Relaxed structures: amorphous Sb22Ge9Ga7S62

A learned potential made each cell by melting and quenching, and set its density. DFT then relaxed only the atoms.

A cell of the glass (Ga6Ge7S50Sb18), relaxed in r2SCAN-D3:
81
Lattice="12.9759 0 0 0 12.9759 0 0 0 12.9759" pbc="T T T"
Ga 10.926 2.982 0.01
S 12.62 4.597 0.24
S 7.261 7.665 0.34
S 12.412 1.197 0.447
Sb 7.52 0.449 0.71
Sb 2.402 7.858 0.714
Ge 1.04 2.838 0.769
S 5.858 11.656 1.034
S 10.899 8.112 1.108
Sb 11.324 10.54 1.165
S 9.319 3.348 1.555
S 3.451 9.802 1.743
S 3.106 0.574 1.789
S 8.964 11.065 1.784
S 4.649 6.447 2.236
Ga 0.189 5.202 2.501
S 1.539 3.409 2.798
S 1.023 7.258 2.754
Sb 5.443 8.816 2.779
S 7.167 0.989 3.106
S 12.24 10.663 3.441
S 11.433 1.386 3.637
Ge 10.146 3.185 3.589
Sb 6.805 4.247 3.568
Sb 4.778 0.703 3.706
S 11.304 5.169 3.962
S 4.667 3.127 4.072
Sb 9.001 11.296 4.255
Sb 11.549 8.513 4.385
S 9.115 8.812 4.428
Sb 3.889 6.347 4.581
S 6.606 11.02 4.757
S 4.213 8.74 4.971
S 1.516 12.935 5.02
S 8.616 3.392 5.159
S 6.258 5.939 5.256
Sb 12.551 1.132 5.869
S 0.79 3.273 6.08
Sb 11.786 4.618 6.518
Sb 6.967 9.281 6.512
S 11.948 9.7 6.623
Ge 1.564 9.77 6.643
S 1.77 12.069 6.902
Sb 4.196 3.826 7.046
S 0.225 6.441 7.227
S 4.23 1.4 7.286
S 9.714 6.83 7.465
S 8.86 10.424 7.592
Ge 11.597 7.885 7.947
S 5.352 10.729 7.923
S 6.458 3.947 7.992
S 7.679 0.7 8.059
S 4.135 7.152 8.177
Ga 7.423 11.597 8.844
Sb 5.824 1.845 9.147
Ga 4.096 9.226 9.064
S 1.959 10.053 9.073
S 3.004 3.877 9.231
Sb 10.588 1.528 9.362
Sb 8.645 5.728 9.552
S 7.426 7.888 9.729
S 12.947 2.245 9.756
Ge 3.374 5.937 9.871
S 11.668 8.795 9.924
S 11.038 12.396 10.543
Ga 0.868 8.66 10.584
S 1.411 6.481 10.715
Sb 0.303 0.279 11.104
S 7.58 11.399 11.058
S 9.591 2.825 11.179
S 3.845 12.697 11.169
S 4.523 9.183 11.352
S 4.954 5.66 11.491
S 9.961 6.12 11.54
Ge 6.085 7.534 11.474
Ga 5.492 11.302 11.835
S 2.469 2.714 12.091
Sb 9.364 8.424 12.15
S 1.005 9.651 12.59
Ge 4.002 1.199 12.847
S 5.899 2.277 12.918

A cell of the glass (Ga5Ge7S48Sb17), relaxed in r2SCAN-D3:
77
Lattice="12.762 0 0 0 12.762 0 0 0 12.762" pbc="T T T"
S 6.234 8.873 0.092
S 4.295 0.474 0.158
S 2.946 7.413 0.232
Sb 11.078 10.164 0.228
S 1.161 11.617 0.298
S 3.553 4.07 0.48
Sb 7.465 10.945 0.687
Sb 6.439 5.865 1.029
S 10.025 0.504 1.117
Ga 4.808 2.389 1.189
S 6.975 3.14 1.434
S 10.571 3.847 1.718
S 9.175 9.591 1.706
S 12.604 9.108 1.87
Sb 2.745 12.484 1.947
S 3.894 10.329 2.194
Sb 11.616 6.969 2.481
S 0.904 5.638 2.594
Sb 2.469 7.526 2.665
S 7.832 6.424 2.943
S 6.326 12.112 2.971
Sb 10.403 1.821 3.15
S 0.079 1.474 3.449
S 4.428 6.143 3.359
S 4.541 2.625 3.681
Sb 6.968 3 3.896
S 7.57 0.526 4.013
Sb 6.073 7.862 4.043
S 10.514 11.628 4.226
S 1.099 10.955 4.735
Ge 12.384 12.597 4.869
S 11.378 7.311 5.034
S 7.942 9.916 5.553
S 4.581 12.253 5.59
Ge 4.111 1.59 5.713
S 9.846 4.239 5.999
S 3.432 8.976 5.967
S 6.389 6.766 6.227
S 2.177 2.347 6.281
Ga 2.747 11.13 6.308
Ge 9.379 11.572 6.311
Sb 0.137 8.564 6.571
Sb 12.135 4.813 6.674
S 12.01 0.824 6.84
S 5.519 2.886 7.047
S 2.782 5.81 6.977
Sb 8.301 8.102 7.119
S 11.244 10.196 7.619
Ga 3.322 3.749 7.708
Sb 3.931 7.729 8.039
Ge 9.538 3.539 8.11
S 11.812 6.836 8.155
Ge 12.582 11.962 8.241
S 1.995 11.652 8.37
S 8.761 1.538 8.456
S 8.103 5.188 8.616
Ga 6.531 1.623 8.788
S 11.612 3.613 8.868
S 5.81 12.275 8.938
S 7.138 8.952 9.149
Ge 7.741 11.126 9.237
S 1.882 8.461 9.501
S 2.734 3.062 9.722
Sb 0.824 6.325 9.965
S 11.882 12.506 10.265
S 5.163 5.955 10.507
Ge 7.117 4.914 10.563
S 6.321 2.772 10.846
Ga 4.206 3.951 11.104
S 8.586 11.59 11.226
Sb 1.256 0.597 11.261
S 10.752 8.351 11.261
S 11.882 6.719 11.743
S 8.385 5.618 12.197
S 0.293 2.44 12.549
Sb 10.596 2.46 12.461
Sb 3.859 9.634 12.587

A cell of the glass (Ga6Ge7S50Sb18), relaxed in r2SCAN-D3:
81
Lattice="12.9759 0 0 0 12.9759 0 0 0 12.9759" pbc="T T T"
S 4.171 1.893 0.073
Sb 1.765 2.154 0.349
Ge 8.952 8.117 0.374
Ga 6.07 10.761 0.431
Sb 0.106 5.568 0.792
S 1.837 11.599 0.78
S 11.631 1.385 1.003
S 4.421 9.304 1.01
S 4.403 5.292 1.241
S 7.751 6.466 1.256
S 7.233 2.825 1.524
S 1.395 7.556 1.578
S 10.765 8.382 1.656
S 6.363 12.421 1.909
Sb 4.881 3.022 2.174
Sb 8.737 11.727 2.233
S 10.802 4.963 2.71
Sb 5.64 6.801 2.682
Sb 3.263 11.454 2.714
S 1.143 4.396 2.808
Ga 12.513 0.464 2.907
S 11.924 11.252 2.922
S 8.185 9.628 3.313
S 1.896 0.557 3.401
Ge 10.504 7.058 3.426
Sb 1.521 6.768 3.875
Ga 12.241 3.825 4.12
Sb 8.245 4.61 4.15
S 2.225 9.827 4.279
S 5.83 5.193 4.531
S 11.731 1.718 4.576
Sb 6.358 10.687 4.582
S 12.241 7.892 4.694
S 7.824 12.697 4.801
S 8.879 6.935 4.882
Sb 12.875 10.419 4.978
S 4.63 0.247 5.524
S 2.547 3.029 5.824
Sb 2.238 0.643 5.936
S 12.656 5.122 5.909
S 9.098 3.293 6.007
S 7.327 9.825 6.703
Ge 8.454 11.773 6.799
Ge 0.799 3.599 7.085
S 1.385 8.187 7.056
S 10.556 11.657 7.146
Ga 5.477 0.867 7.515
S 5.984 3.201 7.599
S 4.598 6.827 7.571
S 12.451 1.989 7.833
S 7.412 0.007 8.357
Sb 8.43 3.341 8.354
Ge 3.137 8.2 8.437
S 3.891 10.304 8.542
S 10.99 5.139 8.948
S 1.485 4.475 8.957
S 7.813 5.728 9.012
Sb 12.929 8.369 9.048
S 3.861 1.114 9.118
S 0.144 10.817 9.111
Ga 5.603 6.238 9.511
Ge 5.15 2.818 9.715
Sb 6.056 10.009 9.693
Sb 12.476 3.355 9.924
Sb 10.799 11.129 9.953
S 1.979 7.68 10.301
S 10.669 0.573 10.483
S 4.416 4.662 10.625
Ga 9.591 5.668 10.62
S 6.898 2.065 10.868
S 5.569 7.975 10.993
S 1.121 0.852 11.332
S 9.732 7.817 11.299
S 5.128 11.625 11.496
S 9.576 4.042 12.145
Sb 3.046 10.233 12.111
Ge 12.093 0.155 12.163
S 1.6 4.39 12.242
Sb 7.135 4.07 12.368
S 11.798 10.975 12.382
S 8.254 10.26 12.917

A cell of the glass (Ga5Ge8S49Sb17), relaxed in r2SCAN-D3:
79
Lattice="12.866 0 0 0 12.866 0 0 0 12.866" pbc="T T T"
S 12.612 7.866 0.106
Ge 5.241 9.367 0.19
S 0.057 0.787 0.409
Sb 2.166 7.317 0.497
Sb 12.655 10.623 0.544
Sb 8.382 5.412 1.117
S 5.547 7.527 1.37
S 6.377 10.847 1.374
S 3.586 0.11 1.513
S 10.276 3.942 1.748
S 7.782 1.335 1.795
Sb 1.928 1.889 1.756
S 1.289 5.3 1.788
Sb 5.752 2.658 2.339
Sb 9.707 11.618 2.399
S 2.302 8.629 2.623
S 11.873 10.412 2.838
S 6.894 4.819 2.886
S 8.79 8.594 2.892
S 11.013 0.704 3.022
Ge 9.417 2.236 3.018
S 2.859 5.088 3.102
Sb 6.344 9.166 3.203
Sb 11.705 5.911 3.448
Sb 2.444 11.876 3.396
S 1.555 1.205 4.089
Ge 2.482 7.045 4.162
S 12.305 3.741 4.26
S 5.365 2.124 4.637
S 4.544 11.69 4.599
S 7.876 11.856 4.554
Ge 9.193 8.064 5.023
S 8.962 2.698 5.105
S 0.534 6.888 5.239
Ga 7.306 1.178 5.317
S 9.949 6.037 5.256
S 4.149 7.272 5.564
Ge 0.99 4.506 5.845
S 10.541 9.58 6.149
S 7.397 8.405 6.21
Ga 3.81 11.476 6.67
S 1.858 10.286 6.763
Sb 8.303 10.795 6.816
Ga 3.412 8.626 7.224
S 10.383 12.774 7.499
S 6.92 0.729 7.558
S 12.344 4.844 7.694
S 3.319 0.669 7.783
S 5.208 10.065 7.752
Sb 0.909 12.79 8.11
Sb 10.221 7.941 8.296
S 3.021 4.039 8.409
Ge 8.889 1.144 8.553
S 9.072 3.37 8.674
S 6.057 5.95 8.658
Ge 0.898 4.144 9.16
S 2.721 7.607 9.152
S 12.372 8.49 9.267
Ge 3.959 5.803 9.408
S 8.924 9.642 9.541
S 0.099 1.99 9.563
Sb 4.695 1.508 9.865
Sb 10.576 11.442 10.083
Sb 3.928 10.425 10.195
S 1.184 11.777 10.309
S 8.947 0.359 10.651
S 10.029 6.18 10.798
S 5.437 12.289 10.807
Ga 12.225 6.903 10.874
Sb 9.921 3.684 10.951
Sb 6.623 6.362 11.013
S 5.955 9.088 10.964
S 0.767 5.117 11.138
Ga 1.217 0.953 11.356
S 3.062 2.173 11.575
S 4.407 5.467 11.57
S 7.63 3.91 12.022
S 10.376 10.764 12.606
S 3.146 10 12.683

A cell of the glass (Ga6Ge7S50Sb18), relaxed in r2SCAN-D3:
81
Lattice="12.9759 0 0 0 12.9759 0 0 0 12.9759" pbc="T T T"
S 11.583 8.245 0.199
S 5.944 5.893 0.424
S 2.883 8.237 0.423
Sb 11.367 11.568 0.471
S 7.21 2.333 0.728
S 7.851 11.796 0.718
S 0.792 11.127 1.041
S 4.358 11.316 1.005
S 2.753 1.328 1.159
Ge 8.042 5.978 1.18
Sb 0.948 3.001 1.633
S 11.259 0.771 1.713
Sb 4.664 9.112 1.911
S 2.739 4.639 1.982
S 8.509 7.981 1.988
Sb 6.072 12.643 2.246
S 12.071 5.311 2.723
Sb 1.281 6.493 2.735
S 10.702 10.511 2.675
S 8.537 4.657 2.863
Ge 10.48 12.573 3.398
S 8.634 0.665 3.906
S 3.194 9.24 3.97
S 6.582 10.857 3.991
S 0.687 2.43 4.116
Sb 8.953 6.765 4.096
S 3.462 0.16 4.161
Ge 12.802 4.404 4.649
Sb 0.617 11.075 4.612
Sb 3.806 2.579 4.84
S 6.603 7.067 4.758
S 6.287 2.495 5.102
S 1.406 5.925 5.142
S 11.767 12.778 5.27
Sb 5.07 9.507 5.639
S 12.277 9.342 5.734
Sb 7.626 12.474 5.858
S 8.992 10.408 6.004
S 11.143 4.339 6.096
Ge 3.332 12.726 6.331
Ga 11.03 11.031 6.712
Ga 6.697 6.451 6.932
S 1.546 11.525 6.854
S 4.792 5.028 7.046
S 3.244 1.823 7.145
S 4.924 11.512 7.22
Sb 11.653 2.317 7.473
Sb 6.512 3.103 7.536
S 8.207 4.883 7.462
S 9.29 1.407 7.583
S 3.177 8.231 7.719
Sb 0.763 7.935 8.099
S 1.281 5.444 8.343
S 6.415 8.248 8.322
Ga 3.48 6.103 8.528
Sb 8.611 9.357 8.91
S 11.29 11.527 8.887
S 7.543 11.514 9.219
Ga 9.419 12.789 9.311
S 11.596 3.283 9.704
Sb 1.071 0.758 9.853
S 11.142 7.134 9.921
Ga 0.659 4.172 10.225
S 2.415 2.752 10.327
S 6.614 3.749 10.456
S 1.19 8.816 10.501
S 3.976 6.199 10.747
Sb 6.692 6.097 11.027
S 2.635 12.204 11.021
Sb 3.606 8.679 11.112
S 5.708 0.556 11.243
S 9.526 0.947 11.272
S 8.371 9.074 11.447
Ga 12.799 7.234 11.532
Ge 9.996 7.642 11.758
S 12.819 0.936 11.995
S 0.708 5.324 12.138
Ge 7.65 0.583 12.347
Sb 5.225 2.75 12.26
S 9.224 5.548 12.281
Ge 1.595 12.838 12.893

A cell of the glass (Ga6Ge7S51Sb18), relaxed in r2SCAN-D3:
82
Lattice="13.0283 0 0 0 13.0283 0 0 0 13.0283" pbc="T T T"
S 10.357 3.008 0.04
S 7.233 9.658 0.201
S 11.413 7.471 0.334
S 3.497 4.208 0.484
S 6.463 6.29 0.571
Ga 11.754 9.736 0.63
Ge 8.494 11.435 0.673
S 0.611 0.824 1.085
Sb 0.412 7.195 1.662
Sb 7.987 7.857 1.72
S 0.715 9.609 1.736
S 7.26 12.998 1.699
Sb 8.712 2.958 1.894
S 10.268 10.918 1.889
Sb 4.38 2.455 2.126
Sb 4.589 6.08 2.096
S 12.731 4.027 2.286
S 9.238 5.121 3.023
S 10.14 1.469 3.234
Sb 0.195 1.785 3.236
S 5.502 4.208 3.426
S 6.236 8.086 3.457
S 2.574 2.434 3.749
Ge 11.316 4.96 3.696
S 12.224 7.013 3.914
S 8.098 10.988 4.484
S 5.058 12.859 4.719
S 3.072 7.328 5.068
Sb 1.446 5.434 5.164
Ge 7.408 9.009 5.177
S 1.626 12.362 5.313
S 7.632 2.339 5.537
S 11.219 12.845 5.515
Sb 10.041 1.979 5.689
S 11.325 4.059 5.817
S 9.103 7.694 5.753
S 12.29 9.73 5.856
Sb 3.429 0.709 6.318
Sb 6.683 11.909 6.317
S 6.204 6.072 6.702
S 5.887 9.56 6.678
S 3.092 4.335 6.818
Ge 4.035 6.348 6.84
Sb 1.457 10.465 6.773
S 0.087 6.184 7.047
Ge 11.299 11.274 7.104
Sb 6.304 3.554 7.309
Ga 9.484 8.497 7.807
S 0.628 2.421 7.882
S 9.431 10.795 8.09
S 4.005 12.218 8.208
S 10.169 1.421 8.308
S 3.058 7.611 8.432
S 0.056 11.685 8.548
S 8.272 4.325 8.601
Sb 1.004 4.7 8.816
S 6.783 1.083 8.986
S 11.139 7.714 9.13
Ge 11.986 2.34 9.338
S 7.702 8.144 9.306
Ga 4.635 0.633 9.88
S 11.723 4.419 9.914
Ga 7.493 5.991 10.013
S 3.462 2.556 10.066
Sb 8.49 2.283 10.239
S 5.237 5.572 10.297
Ge 4.098 7.572 10.397
Sb 0.369 9.821 10.368
S 5.138 9.484 10.618
S 12.685 1.003 10.941
Sb 9.626 8.131 11.041
S 1.973 11.389 11.299
Ga 4.68 3.591 11.591
S 11.561 10.741 11.631
S 8.526 12.45 11.642
S 8.941 5.849 11.681
S 4.684 12.779 11.981
S 2.661 7.643 12.063
S 6.717 2.814 12.251
Sb 3.635 10.058 12.494
Ga 6.697 0.472 12.595
Sb 11.355 0.735 13.011
